Relaxed structures from a DFT study of these cases:
- an O vacancy with added 2 H near the interface of orthorhombic Hf0.5Zr0.5O2(100) on amorphous SiO2
- an O vacancy near the interface of orthorhombic Hf0.5Zr0.5O2(100) on amorphous SiO2

They can include metastable forms and reference structures, such as a clean host or a free molecule. Learned potentials proposed many of the starting structures, and made any amorphous part.

A periodic cell (H2Hf25O173Si37Zr25, charge +2), relaxed in r2SCAN:
262
Lattice="11.3069 0 0 0.0483 11.343 0 0 0 25.8547" pbc="T T T"
O 11.182 10.267 0.047
O 2.862 5.997 0.144
O 6.729 1.05 0.161
O 4.943 7.642 0.208
O 7.26 8.83 0.245
O 9.302 1.861 0.285
O 0.333 6.763 0.299
O 4.868 4.092 0.406
O 2.446 10.907 0.375
Zr 2.427 1.832 0.938
Zr 9.109 4.101 0.927
Hf 1.084 4.954 0.915
Hf 3.549 9.265 1.006
Zr 11.284 8.587 1.175
Zr 4.636 5.83 1.265
Zr 6.826 10.676 1.266
Hf 10.463 0.597 1.437
Hf 5.916 2.757 1.351
Hf 8.224 7.385 1.377
O 4.252 1.581 1.785
O 10.914 3.676 1.828
O 6.588 6.183 1.848
O 8.795 10.727 1.751
O 1.855 8.441 1.871
O 7.69 3.309 2.429
O 2.031 3.402 2.439
O 5.306 10.089 2.402
O 0.931 1.081 2.482
O 9.899 7.916 2.546
O 8.894 5.595 2.574
O 4.161 7.913 2.636
O 3.217 5.583 2.657
O 11.033 10.222 2.705
O 6.493 1.009 2.755
O 0.702 6.125 2.931
O 5.291 4.005 3.014
O 7.476 8.675 2.958
O 9.788 1.607 3.124
O 2.999 10.729 3.077
Zr 4.589 0.507 3.612
Zr 0.264 2.841 3.605
Zr 7.057 5.104 3.625
Zr 2.417 7.331 3.59
Zr 9.26 9.688 3.709
Hf 5.637 8.598 3.937
Hf 7.953 1.804 4.016
Hf 3.428 4.071 4
Hf 10.302 6.294 3.99
Hf 1.244 10.881 3.996
O 3.487 1.982 4.482
O 10.328 4.229 4.519
O 5.82 6.533 4.461
O 1.234 8.785 4.506
O 8.104 11.095 4.554
O 9.574 8.083 5.044
O 5.065 10.34 5.042
O 0.5 1.285 5.082
O 7.304 3.549 5.066
O 2.756 5.812 5.121
O 1.672 3.558 5.229
O 8.461 5.826 5.206
O 3.935 8.091 5.247
O 10.708 10.375 5.327
O 6.186 1.291 5.352
O 4.69 4.251 5.717
O 0.171 6.511 5.722
O 6.962 8.816 5.671
O 9.166 2 5.791
O 2.451 11.083 5.759
Zr 4.591 6.348 6.238
Zr 2.296 1.807 6.283
Zr 9.114 4.077 6.271
Zr 0.077 8.615 6.272
Zr 6.866 10.883 6.282
Hf 5.871 2.885 6.645
Hf 1.377 5.138 6.632
Hf 8.128 7.427 6.555
Hf 3.647 9.681 6.594
Hf 10.367 0.624 6.652
O 6.432 6.235 7.105
O 1.935 8.544 7.127
O 4.145 1.735 7.192
O 10.958 3.981 7.182
O 8.672 10.84 7.245
O 9.879 7.962 7.632
O 0.833 1.134 7.697
O 7.629 3.439 7.732
O 3.166 5.658 7.701
O 5.394 10.246 7.677
O 8.776 5.686 7.821
O 4.302 7.987 7.847
O 2.01 3.401 7.924
O 11.017 10.225 7.937
O 6.549 1.154 8.009
O 0.771 6.278 8.341
O 7.515 8.571 8.321
O 5.253 3.958 8.428
O 3.049 10.809 8.414
O 9.77 1.765 8.467
Zr 2.544 7.431 8.846
Zr 4.731 0.656 8.919
Zr 0.183 2.912 8.941
Zr 6.937 5.244 8.9
Zr 9.193 9.731 8.939
Hf 10.208 6.392 9.114
Hf 1.211 10.851 9.21
Hf 7.931 1.992 9.342
Hf 3.434 4.092 9.312
Hf 5.699 8.72 9.263
O 5.689 6.641 9.68
O 1.262 8.785 9.65
O 10.274 4.355 9.796
O 3.528 1.989 9.972
O 8.346 0.012 10.13
O 9.659 8.113 10.195
O 0.504 1.223 10.289
O 2.737 5.851 10.273
O 5.165 10.491 10.29
O 7.315 3.739 10.429
O 8.404 6.023 10.398
O 6.178 1.496 10.622
O 1.611 3.547 10.582
O 3.911 8.246 10.556
O 10.758 10.327 10.566
O 7.131 9.065 10.866
O 11.323 6.481 11.012
O 4.673 4.335 11.053
O 9.162 2.27 11.181
O 2.275 10.897 11.161
Zr 0.22 8.493 11.369
Zr 2.263 1.611 11.505
Zr 9.057 4.369 11.512
Zr 4.462 6.447 11.462
Hf 10.108 0.586 11.604
Zr 6.691 11.039 11.601
Hf 8.265 7.647 11.8
Hf 1.274 5.21 11.878
Hf 5.925 3.121 12.126
O 6.42 6.514 12.135
O 1.872 8.281 12.332
Hf 3.401 9.563 12.338
O 10.882 3.982 12.482
O 8.503 11.252 12.729
O 9.911 8.612 12.774
O 3.031 5.826 12.858
O 3.513 0.991 12.971
O 8.846 5.965 13.014
O 6.144 1.314 13.135
O 5.228 10.439 13.1
Si 0.238 2.663 13.195
O 1.893 3.238 13.197
O 7.47 3.96 13.208
O 4.631 7.832 13.191
O 10.921 10.854 13.432
O 7.322 8.438 13.472
O 4.525 3.43 13.572
Si 6.144 7.375 13.555
O 0.789 5.909 13.741
H 8.406 11.312 13.689
Si 4.849 0.556 13.804
Si 10.325 9.405 14.118
H 0.238 11.262 14.064
Si 7.858 5.286 14.153
O 2.707 9.909 14.2
Si 2.26 6.127 14.334
Si 3.131 3.486 14.367
O 6.546 6.177 14.607
O 11.076 2.503 14.708
O 0.328 8.781 14.763
O 2.82 4.854 15.165
O 2.532 7.448 15.199
Si 1.903 8.94 15.204
O 9.162 9.64 15.197
O 4.82 0.705 15.42
O 2.87 2.314 15.452
O 8.708 5.026 15.489
O 0.37 0.251 15.954
Si 11.072 1.754 16.134
Si 4.114 1.849 16.383
O 9.531 7.372 16.449
O 9.515 1.576 16.523
O 5.048 3.18 16.55
Si 9.427 5.782 16.749
Si 9.196 8.941 16.699
O 1.778 9.532 16.72
O 10.828 5.026 17.034
O 0.564 2.651 17.202
Si 0.555 10.489 17.183
O 7.504 3.05 17.302
O 10.457 9.683 17.41
O 7.775 9.137 17.467
Si 8.718 2.143 17.818
Si 6.054 3.57 17.766
O 3.677 1.392 17.876
Si 11.116 3.799 18.074
O 8.656 5.574 18.132
O 6.125 5.141 18.172
O 0.782 0.033 18.5
O 8.141 0.885 18.631
O 9.773 3.063 18.644
Si 7.064 8.898 18.945
O 5.588 2.707 19.048
Si 7.358 5.795 19.043
O 5.451 9.025 19.189
O 0.705 4.283 19.298
O 7.336 7.368 19.34
Si 4.266 1.825 19.352
O 1.261 6.865 19.656
O 7.766 9.963 19.935
Si 8.453 0.054 19.981
O 0.588 9.359 19.993
Si 0.318 10.935 19.983
O 4.705 0.5 20.137
O 10.069 11.194 20.136
Si 1.168 5.399 20.346
O 3.309 2.646 20.386
O 7.5 5.028 20.449
O 3.076 8.675 20.409
Si 1.536 8.199 20.54
Si 4.676 8.754 20.614
O 2.637 5.085 20.91
O 1.01 0.407 21.139
O 7.982 0.937 21.22
O 5.093 4.356 21.193
O 5.199 7.404 21.343
Si 3.582 3.899 21.418
O 0.18 5.481 21.633
Si 4.691 0.128 21.721
Si 6.59 4.596 21.715
O 5.046 9.897 21.705
O 1.021 7.923 22.057
O 7.201 3.24 22.315
O 3.273 0.405 22.387
Si 7.239 1.642 22.432
Si 1.701 0.632 22.566
O 5.762 1.005 22.551
Si 0.433 6.592 22.795
O 6.506 5.749 22.852
Si 5.47 6.995 22.888
O 3.386 3.661 23.018
O 1.401 2.114 23.15
O 4.089 6.659 23.647
O 10.386 6.738 23.66
O 6.177 8.203 23.733
O 1.226 10.906 23.68
O 8.098 1.356 23.783
O 1.601 6.196 23.829
Si 2.517 2.839 24.115
Si 2.813 6.922 24.635
O 3.318 1.728 24.965
O 2.649 8.454 25.142
Si 10.182 6.427 25.249
Si 5.885 8.667 25.231
Si 7.928 1.878 25.275
Si 1.135 11.091 25.264
O 1.871 3.574 25.472
O 10.679 4.775 25.51
O 7.435 3.382 25.636
O 5.207 10.09 25.62
O 0.594 1.217 25.798
O 8.635 5.884 25.808
O 9.679 7.974 25.841

A periodic cell (H2Hf25O173Si37Zr25, charge +2), relaxed in r2SCAN:
262
Lattice="11.3069 0 0 0.0483 11.343 0 0 0 25.8547" pbc="T T T"
O 11.175 10.261 0.033
O 6.723 1.045 0.148
O 2.851 5.994 0.131
O 4.929 7.645 0.208
O 7.252 8.823 0.246
O 9.298 1.85 0.268
O 0.327 6.755 0.287
O 4.865 4.089 0.393
O 2.438 10.907 0.364
Zr 2.423 1.824 0.93
Zr 9.107 4.089 0.915
Hf 1.078 4.95 0.912
Hf 3.542 9.274 1.019
Zr 11.283 8.581 1.159
Hf 5.911 2.751 1.337
Zr 4.63 5.826 1.251
Zr 6.827 10.675 1.257
Hf 10.461 0.589 1.424
Hf 8.222 7.375 1.372
O 8.794 10.716 1.739
O 4.251 1.571 1.773
O 10.911 3.665 1.816
O 6.581 6.176 1.839
O 1.85 8.429 1.867
O 7.687 3.3 2.412
O 2.029 3.392 2.435
O 5.314 10.075 2.399
O 0.932 1.07 2.465
O 9.904 7.905 2.534
O 3.216 5.571 2.645
O 8.89 5.586 2.567
O 4.157 7.906 2.639
O 6.49 1.002 2.74
O 11.035 10.212 2.689
O 0.701 6.109 2.921
O 5.292 3.993 3.004
O 7.482 8.655 2.958
O 3.004 10.712 3.046
O 9.787 1.599 3.108
Zr 4.593 0.494 3.601
Zr 0.265 2.831 3.595
Zr 7.055 5.094 3.615
Zr 2.416 7.316 3.585
Zr 9.263 9.676 3.697
Hf 5.641 8.584 3.933
Hf 7.953 1.795 3.999
Hf 3.43 4.06 3.99
Hf 10.302 6.283 3.982
Hf 1.248 10.869 3.978
O 3.493 1.969 4.468
O 10.33 4.221 4.507
O 5.822 6.519 4.457
O 1.243 8.775 4.498
O 8.103 11.084 4.532
O 9.578 8.072 5.035
O 5.067 10.328 5.032
O 0.505 1.27 5.055
O 7.305 3.538 5.051
O 2.76 5.8 5.11
O 1.677 3.544 5.222
O 8.463 5.815 5.205
O 6.188 1.28 5.338
O 3.942 8.078 5.252
O 10.715 10.362 5.301
O 4.693 4.239 5.71
O 0.18 6.501 5.711
O 6.966 8.804 5.665
O 2.463 11.068 5.737
O 9.169 1.992 5.769
Zr 4.595 6.335 6.234
Zr 2.311 1.789 6.273
Zr 9.116 4.065 6.261
Zr 0.082 8.606 6.257
Zr 6.87 10.871 6.27
Hf 10.368 0.611 6.619
Hf 5.872 2.867 6.633
Hf 1.378 5.123 6.623
Hf 8.133 7.419 6.55
Hf 3.654 9.672 6.593
O 6.435 6.235 7.107
O 1.939 8.533 7.125
O 4.149 1.732 7.192
O 10.959 3.978 7.166
O 8.685 10.817 7.204
O 9.889 7.944 7.623
O 0.829 1.117 7.654
O 7.629 3.435 7.72
O 3.169 5.643 7.689
O 5.404 10.233 7.666
O 8.783 5.677 7.824
O 2.009 3.382 7.915
O 4.302 7.979 7.859
O 11.03 10.209 7.907
O 6.547 1.15 7.995
O 0.776 6.266 8.342
O 7.522 8.561 8.32
O 9.769 1.769 8.432
O 5.267 3.957 8.419
O 3.056 10.806 8.404
Zr 2.543 7.421 8.836
Zr 4.754 0.626 8.941
Zr 0.174 2.875 8.916
Zr 6.949 5.239 8.891
Zr 9.208 9.724 8.913
Hf 10.213 6.386 9.114
Hf 1.211 10.842 9.188
Hf 7.924 1.979 9.329
Hf 3.455 4.059 9.278
Hf 5.712 8.721 9.27
O 5.687 6.623 9.695
O 1.276 8.771 9.658
O 10.307 4.354 9.805
O 8.354 0.006 10.014
O 3.554 1.985 9.971
O 0.571 1.211 10.227
O 9.665 8.104 10.194
O 2.737 5.817 10.256
O 5.185 10.468 10.277
O 7.306 3.742 10.424
O 8.415 6.013 10.404
O 10.767 10.324 10.534
O 6.218 1.478 10.649
O 1.614 3.535 10.555
O 3.901 8.214 10.585
O 7.117 9.019 10.882
O 0.032 6.475 11.04
O 4.654 4.318 11.056
O 9.164 2.277 11.158
O 2.31 10.872 11.161
Zr 4.486 6.414 11.448
Zr 0.207 8.517 11.364
Zr 2.26 1.573 11.485
Zr 9.059 4.351 11.499
Hf 9.945 0.507 11.608
Zr 6.752 11.008 11.7
Hf 1.294 5.141 11.758
Hf 8.266 7.64 11.809
Hf 5.938 3.096 12.117
O 6.427 6.462 12.15
Hf 3.392 9.53 12.332
O 1.825 8.298 12.385
O 10.908 4.007 12.495
O 8.496 11.136 12.602
O 2.894 5.9 12.832
O 9.908 8.586 12.787
O 3.489 1.054 12.999
O 8.874 5.941 13.033
O 5.176 10.438 13.114
O 6.104 1.323 13.161
Si 0.274 2.657 13.171
O 1.912 3.329 13.185
O 7.497 3.93 13.205
O 4.62 7.757 13.222
O 10.919 10.846 13.396
O 7.307 8.398 13.484
O 4.554 3.51 13.575
Si 6.145 7.322 13.57
Si 4.813 0.558 13.819
O 0.754 5.965 13.843
H 0.274 11.247 13.988
Si 10.272 9.447 14.111
Si 7.87 5.25 14.155
O 2.687 9.94 14.199
Si 3.155 3.523 14.347
H 11.318 5.721 14.404
Si 2.325 6.193 14.358
O 6.556 6.128 14.624
O 11.112 2.559 14.692
O 0.285 8.817 14.779
O 2.853 4.908 15.154
O 2.498 7.506 15.228
Si 1.858 9.008 15.209
O 9.121 9.623 15.201
O 4.771 0.711 15.436
O 2.868 2.377 15.448
O 8.74 5.019 15.492
O 0.338 0.277 15.944
Si 11.068 1.789 16.107
Si 4.092 1.873 16.389
O 9.51 1.651 16.49
O 9.514 7.369 16.471
O 5.048 3.188 16.568
Si 9.165 8.947 16.695
O 1.741 9.583 16.731
Si 9.398 5.785 16.783
O 10.824 5.051 17.031
O 0.573 2.681 17.176
Si 0.5 10.528 17.185
O 7.5 3.06 17.344
O 10.416 9.701 17.413
O 7.745 9.124 17.467
Si 8.733 2.158 17.817
Si 6.043 3.567 17.795
O 3.634 1.424 17.879
Si 11.128 3.811 18.068
O 6.107 5.139 18.208
O 8.637 5.558 18.159
O 0.692 0.09 18.498
O 8.21 0.867 18.611
O 9.791 3.077 18.645
Si 7.045 8.896 18.945
O 5.57 2.692 19.065
Si 7.341 5.796 19.074
O 5.431 9.009 19.187
O 0.726 4.298 19.282
Si 4.234 1.827 19.359
O 7.333 7.37 19.353
O 1.264 6.874 19.646
O 0.623 9.381 19.942
O 7.734 9.975 19.927
Si 8.449 0.05 19.984
Si 0.298 10.945 19.989
O 4.659 0.489 20.128
O 10.048 11.143 20.223
Si 1.176 5.411 20.34
O 3.293 2.654 20.401
O 3.075 8.666 20.438
O 7.496 5.036 20.48
Si 1.529 8.21 20.531
Si 4.675 8.747 20.622
O 2.644 5.102 20.909
O 1.013 0.42 21.128
O 7.946 0.969 21.184
O 5.092 4.354 21.203
O 5.208 7.4 21.348
Si 3.577 3.909 21.427
O 0.178 5.487 21.62
Si 4.677 0.123 21.714
Si 6.582 4.598 21.741
O 5.057 9.897 21.701
O 0.97 7.945 22.034
O 7.195 3.245 22.341
O 3.264 0.387 22.394
Si 7.223 1.645 22.425
O 5.743 1.016 22.534
Si 1.695 0.633 22.561
Si 0.413 6.604 22.781
O 6.492 5.748 22.879
Si 5.464 7 22.898
O 3.375 3.676 23.025
O 1.401 2.116 23.144
O 4.076 6.675 23.646
O 10.367 6.728 23.649
O 6.171 8.209 23.736
O 1.209 10.905 23.667
O 8.088 1.335 23.767
O 1.591 6.224 23.809
Si 2.513 2.84 24.114
Si 2.799 6.934 24.633
O 3.317 1.726 24.957
O 2.633 8.463 25.148
Si 10.174 6.418 25.24
Si 5.875 8.669 25.234
Si 7.924 1.868 25.258
Si 1.128 11.087 25.252
O 1.866 3.569 25.471
O 10.675 4.768 25.499
O 7.434 3.373 25.618
O 5.2 10.093 25.622
O 0.588 1.213 25.784
O 8.629 5.874 25.802
O 9.672 7.966 25.832

A periodic cell (H2Hf25O173Si37Zr25, charge +2), relaxed in r2SCAN:
262
Lattice="11.3069 0 0 0.0483 11.343 0 0 0 25.8547" pbc="T T T"
O 11.171 10.278 0.035
O 6.718 1.062 0.138
O 2.85 6.005 0.152
O 4.922 7.652 0.206
O 7.244 8.832 0.243
O 9.293 1.869 0.273
O 0.314 6.766 0.309
O 4.861 4.105 0.394
O 2.436 10.917 0.371
Zr 2.421 1.84 0.93
Zr 9.1 4.108 0.918
Hf 1.073 4.956 0.903
Hf 3.537 9.278 1.012
Zr 11.277 8.6 1.165
Zr 6.821 10.691 1.247
Hf 5.91 2.768 1.335
Zr 4.629 5.838 1.262
Hf 10.457 0.605 1.424
Hf 8.218 7.395 1.379
O 8.789 10.728 1.734
O 4.248 1.59 1.774
O 10.903 3.687 1.82
O 6.578 6.195 1.845
O 1.843 8.449 1.876
O 7.682 3.321 2.414
O 2.025 3.417 2.427
O 5.315 10.097 2.399
O 0.926 1.092 2.469
O 9.901 7.924 2.544
O 8.884 5.608 2.578
O 4.153 7.93 2.642
O 6.491 1.023 2.726
O 3.219 5.598 2.662
O 11.03 10.231 2.688
O 0.699 6.127 2.942
O 5.286 4.014 3.004
O 7.477 8.666 2.965
O 9.781 1.615 3.111
O 3.001 10.734 3.057
Zr 4.596 0.513 3.597
Zr 0.259 2.854 3.595
Zr 7.049 5.115 3.621
Zr 2.408 7.34 3.591
Zr 9.257 9.694 3.699
Hf 5.636 8.6 3.936
Hf 7.946 1.813 3.994
Hf 3.422 4.085 3.993
Hf 10.297 6.302 3.992
Hf 1.244 10.888 3.978
O 3.482 1.989 4.462
O 10.317 4.236 4.514
O 5.815 6.536 4.467
O 1.234 8.797 4.508
O 8.082 11.1 4.518
O 5.057 10.342 5.032
O 0.497 1.293 5.06
O 7.296 3.556 5.051
O 2.756 5.828 5.124
O 9.568 8.094 5.051
O 1.666 3.573 5.216
O 8.458 5.831 5.225
O 6.167 1.298 5.311
O 3.936 8.096 5.258
O 10.705 10.388 5.292
O 4.674 4.263 5.715
O 0.17 6.524 5.725
O 6.954 8.811 5.677
O 2.446 11.084 5.746
O 9.155 2.008 5.778
Zr 4.588 6.361 6.25
Zr 2.309 1.81 6.255
Zr 9.103 4.083 6.269
Zr 0.065 8.634 6.265
Zr 6.854 10.886 6.257
Hf 10.361 0.627 6.616
Hf 5.856 2.884 6.615
Hf 1.383 5.161 6.622
Hf 8.125 7.432 6.574
Hf 3.639 9.683 6.597
O 6.434 6.231 7.123
O 1.923 8.538 7.132
O 4.133 1.74 7.18
O 10.959 3.996 7.167
O 8.68 10.832 7.166
O 9.888 7.95 7.645
O 0.825 1.154 7.669
O 7.613 3.441 7.707
O 3.165 5.671 7.707
O 5.389 10.251 7.665
O 6.512 1.176 7.939
O 2.034 3.409 7.889
O 8.785 5.68 7.867
O 4.287 7.998 7.871
O 11.021 10.238 7.888
O 7.507 8.561 8.333
O 5.268 3.957 8.425
O 0.764 6.257 8.368
O 3.03 10.816 8.411
O 9.764 1.789 8.467
Zr 4.729 0.635 8.928
Zr 0.225 2.918 8.863
Zr 6.941 5.235 8.906
Zr 2.515 7.46 8.866
Zr 9.173 9.753 8.912
Hf 10.213 6.426 9.16
Hf 1.183 10.871 9.191
Hf 7.881 1.927 9.262
Hf 3.454 4.096 9.286
Hf 5.695 8.736 9.283
O 5.689 6.628 9.703
O 1.219 8.798 9.663
O 10.307 4.316 9.877
O 8.157 11.284 9.858
O 3.525 1.989 9.968
O 9.649 8.15 10.23
O 0.527 1.262 10.273
O 2.729 5.843 10.268
O 5.153 10.493 10.275
O 7.376 3.709 10.446
O 8.416 6.038 10.441
O 1.622 3.564 10.543
O 10.697 10.38 10.477
O 6.183 1.519 10.614
O 3.901 8.235 10.571
H 10.06 2.499 10.752
O 7.06 9.002 10.929
O 4.669 4.333 11.039
O 11.327 6.519 11.066
O 9.259 2.21 11.215
O 2.229 10.883 11.163
Zr 0.186 8.623 11.442
Zr 2.267 1.59 11.498
Zr 4.47 6.441 11.454
Zr 9.014 4.44 11.57
Zr 6.777 11.027 11.64
Hf 1.259 5.167 11.759
Hf 10.223 0.396 11.858
Hf 8.25 7.663 11.857
Hf 5.921 3.089 12.099
O 6.415 6.445 12.169
O 1.859 8.281 12.335
Hf 3.388 9.569 12.346
O 10.89 3.989 12.514
O 8.547 11.193 12.507
O 2.899 5.846 12.836
O 9.919 8.368 12.88
O 3.514 0.959 12.961
O 6.125 1.31 13.124
O 8.832 5.92 13.078
O 5.231 10.404 13.099
Si 0.244 2.644 13.232
O 1.893 3.248 13.183
O 7.482 3.907 13.213
O 4.606 7.747 13.216
O 11.103 10.512 13.182
O 4.518 3.442 13.542
O 7.296 8.363 13.546
Si 6.121 7.301 13.589
Si 4.856 0.519 13.797
O 0.782 5.94 13.851
Si 10.403 9.354 14.108
Si 7.821 5.223 14.194
O 2.747 9.868 14.22
Si 3.137 3.462 14.346
H 11.297 5.909 14.396
Si 2.352 6.149 14.37
O 6.495 6.086 14.639
O 11.115 2.569 14.757
O 0.354 8.659 14.835
O 2.849 4.842 15.153
Si 1.914 8.945 15.235
O 9.243 9.627 15.187
O 2.58 7.446 15.25
O 4.812 0.696 15.412
O 2.868 2.309 15.44
O 8.696 4.997 15.521
O 0.352 0.237 15.988
Si 11.075 1.732 16.141
Si 4.112 1.837 16.373
O 9.508 1.599 16.508
O 5.037 3.178 16.541
O 9.518 7.346 16.451
Si 9.22 8.939 16.679
O 1.801 9.543 16.744
Si 9.397 5.769 16.788
O 10.813 5.013 17.019
O 0.559 2.632 17.227
Si 0.555 10.485 17.198
O 7.49 3.058 17.294
O 7.791 9.13 17.449
O 10.475 9.646 17.439
Si 8.705 2.144 17.801
Si 6.041 3.572 17.76
O 3.67 1.389 17.866
Si 11.102 3.784 18.076
O 6.116 5.145 18.169
O 8.654 5.558 18.176
O 0.796 0.009 18.527
O 8.122 0.887 18.611
O 9.752 3.063 18.643
Si 7.065 8.904 18.919
O 5.57 2.714 19.042
Si 7.337 5.798 19.058
O 5.448 9.03 19.171
Si 4.251 1.828 19.344
O 0.677 4.299 19.296
O 7.323 7.373 19.328
O 1.241 6.876 19.661
O 7.758 9.967 19.918
Si 8.436 0.063 19.964
Si 0.299 10.936 19.999
O 4.699 0.509 20.133
O 0.551 9.36 20.057
O 10.051 11.217 20.129
Si 1.147 5.409 20.346
O 3.289 2.649 20.374
O 3.067 8.686 20.384
O 7.474 5.043 20.467
Si 1.531 8.205 20.551
Si 4.669 8.76 20.593
O 2.617 5.088 20.902
O 0.984 0.427 21.147
O 7.951 0.949 21.198
O 5.071 4.361 21.182
O 5.182 7.41 21.334
Si 3.561 3.901 21.407
O 0.164 5.486 21.639
Si 4.68 0.13 21.715
Si 6.56 4.601 21.724
O 5.036 9.899 21.69
O 1.06 7.905 22.078
O 7.171 3.244 22.32
O 3.261 0.409 22.377
Si 7.222 1.644 22.423
Si 1.691 0.64 22.563
O 5.75 1 22.555
Si 0.43 6.588 22.804
O 6.465 5.75 22.863
Si 5.442 7.008 22.883
O 3.374 3.667 23.009
O 1.392 2.12 23.152
O 4.057 6.683 23.64
O 10.379 6.754 23.66
O 6.156 8.211 23.729
O 1.222 10.909 23.675
O 8.097 1.362 23.766
O 1.581 6.178 23.855
Si 2.511 2.846 24.109
Si 2.791 6.93 24.643
O 3.314 1.736 24.959
Si 10.171 6.436 25.247
O 2.618 8.46 25.153
Si 5.868 8.673 25.228
Si 7.923 1.887 25.257
Si 1.128 11.099 25.256
O 1.865 3.58 25.466
O 10.667 4.781 25.498
O 7.43 3.392 25.62
O 5.193 10.098 25.617
O 0.587 1.226 25.788
O 8.626 5.893 25.809
O 9.668 7.986 25.838
